Relaxed structures from a DFT study of these cases:
- tetrakis(dimethylamido)hafnium adsorbed on a full inhibitor layer of 1,2,4-triazole (bound by triazole → C2H3N3*; 2.7 per nm²) on bare W(110)
- the reaction Hf(NMe2)4 → C8H23HfN4* + H* (by C-H scission; Hf(NMe2)4 = tetrakis(dimethylamido)hafnium) at a full inhibitor layer of 1,2,4-triazole (bound by triazole → C2H3N3*; 2.7 per nm²) on bare W(110)
- tetrakis(dimethylamido)hafnium adsorbed on a full inhibitor layer of 1,2,4-triazole (bound by triazole → C2H3N3*; 2.7 per nm²), less one molecule per cell, on bare W(110)
- the reaction Hf(NMe2)4 → C8H23HfN4* + H* (by C-H scission; Hf(NMe2)4 = tetrakis(dimethylamido)hafnium) at a full inhibitor layer of 1,2,4-triazole (bound by triazole → C2H3N3*; 2.7 per nm²), less one molecule per cell, on bare W(110)

They can include metastable forms and reference structures, such as a clean host or a free molecule. Learned potentials proposed many of the starting structures, and made any amorphous part.

A slab (C14H33HfN13W84), relaxed in r2SCAN+rVV10 with the first 42 atoms held:
145
Lattice="12.9382 0 0 -5.9863 11.47 0 0 0 27.5" pbc="T T F"
W 3.862 0.273 6
W 11.586 0.819 6
W 6.373 1.365 6
W 1.159 1.912 6
W 8.883 2.458 6
W 3.669 3.004 6
W -1.545 3.55 6
W 6.179 4.096 6
W 0.965 4.643 6
W 8.69 5.189 6
W 3.476 5.735 6
W -1.738 6.281 6
W 5.986 6.827 6
W 0.772 7.374 6
W 8.497 7.92 6
W 3.283 8.466 6
W -1.931 9.012 6
W 5.793 9.558 6
W 0.579 10.104 6
W -4.635 10.651 6
W 3.09 11.197 6
W 0 0 8.235
W 7.724 0.546 8.235
W 2.51 1.092 8.235
W 10.235 1.639 8.235
W 5.021 2.185 8.235
W -0.193 2.731 8.235
W 7.531 3.277 8.235
W 2.317 3.823 8.235
W 10.042 4.37 8.235
W 4.828 4.916 8.235
W -0.386 5.462 8.235
W 7.338 6.008 8.235
W 2.124 6.554 8.235
W -3.09 7.101 8.235
W 4.635 7.647 8.235
W -0.579 8.193 8.235
W 7.145 8.739 8.235
W 1.931 9.285 8.235
W -3.283 9.832 8.235
W 4.441 10.378 8.235
W -0.772 10.924 8.235
W 1.161 1.864 10.439
W 3.648 3.023 10.43
W 0.961 4.614 10.437
W 3.464 5.753 10.434
W 3.87 0.279 10.486
W 11.573 0.844 10.461
W 6.38 1.381 10.515
W 8.896 2.46 10.503
W -1.557 3.542 10.495
W 6.168 4.098 10.493
W 8.674 5.199 10.483
W -1.75 6.245 10.499
W 5.986 6.84 10.483
W 0.772 7.376 10.47
W 8.517 7.936 10.489
W 3.291 8.468 10.465
W -1.916 8.988 10.465
W 5.804 9.579 10.453
W 0.595 10.116 10.474
W -4.629 10.625 10.489
W 3.101 11.209 10.482
W 2.305 3.78 12.549
W 2.497 1.146 12.65
W -0.23 2.705 12.608
W 7.304 6.087 12.638
W 2.107 6.489 12.593
W -0.542 8.194 12.562
W 4.47 10.42 12.589
W 0.033 0.016 12.714
W 7.758 0.524 12.666
W 4.921 2.176 12.682
W 7.535 3.283 12.741
W 9.955 4.328 12.734
W 4.836 4.915 12.674
W 4.602 7.716 12.66
W -3.166 9.869 12.715
W -0.703 10.849 12.681
W -0.272 5.514 12.775
W -3.095 7.093 12.769
W 7.028 8.689 12.771
W 1.984 9.251 12.785
W 10.204 1.571 12.992
H 3.121 5.123 13.642
N 11.176 3.211 13.962
N 6.512 4.78 13.99
N -4.155 11.167 13.951
N 6.367 0.213 14.335
N 6.254 2.577 14.353
N -2.938 5.693 14.379
C 2.859 7.724 14.353
N -3.341 8.515 14.355
C 5.586 1.363 14.627
C -0.691 3.832 14.59
C 5.647 3.849 14.558
C -1.615 6.098 14.669
H 2.352 6.782 14.707
H 3.907 7.645 14.739
C 8.234 8.311 14.712
N 7.349 9.364 14.724
C -5.254 10.753 14.707
N -0.583 5.198 14.842
N 2.124 8.861 14.895
H -2.691 8.621 15.132
H 0.582 11.088 15.133
H -0.04 3.251 15.243
H 9.352 5.65 15.162
H 0.429 7.652 15.176
N 9.88 1.224 15.298
H -1.504 6.973 15.307
H 8.019 7.496 15.408
H 4.955 1.338 15.513
H 11.981 1.595 15.52
H 8.283 2.59 15.518
H 5.134 4.041 15.506
Hf 3.452 10.531 15.499
H 5.479 7.785 15.585
H -5.428 11.287 15.641
C 0.995 8.417 15.717
H 9.869 3.254 15.905
H 0.338 9.257 15.941
H 5.538 11.449 15.866
C 11.175 1.019 15.969
C 9.243 2.36 15.974
H 7.146 1.241 16.552
C 5.313 8.099 16.617
H 1.349 7.986 16.658
N 4.704 9.414 16.703
H 11.106 1.261 17.035
H 9.1 2.127 17.035
H 4.712 7.332 17.134
H 6.307 8.107 17.084
N 2.137 10.916 17.092
H 6.108 0.046 17.345
C 7.127 0.474 17.318
H 6.203 10.286 17.926
C 5.132 10.03 17.951
H 2.701 9.139 18.093
C 2.038 9.993 18.216
H 4.568 10.938 18.169
H 7.275 0.967 18.291
H 1.011 9.616 18.334
H 4.98 9.346 18.798
H 2.294 10.499 19.159
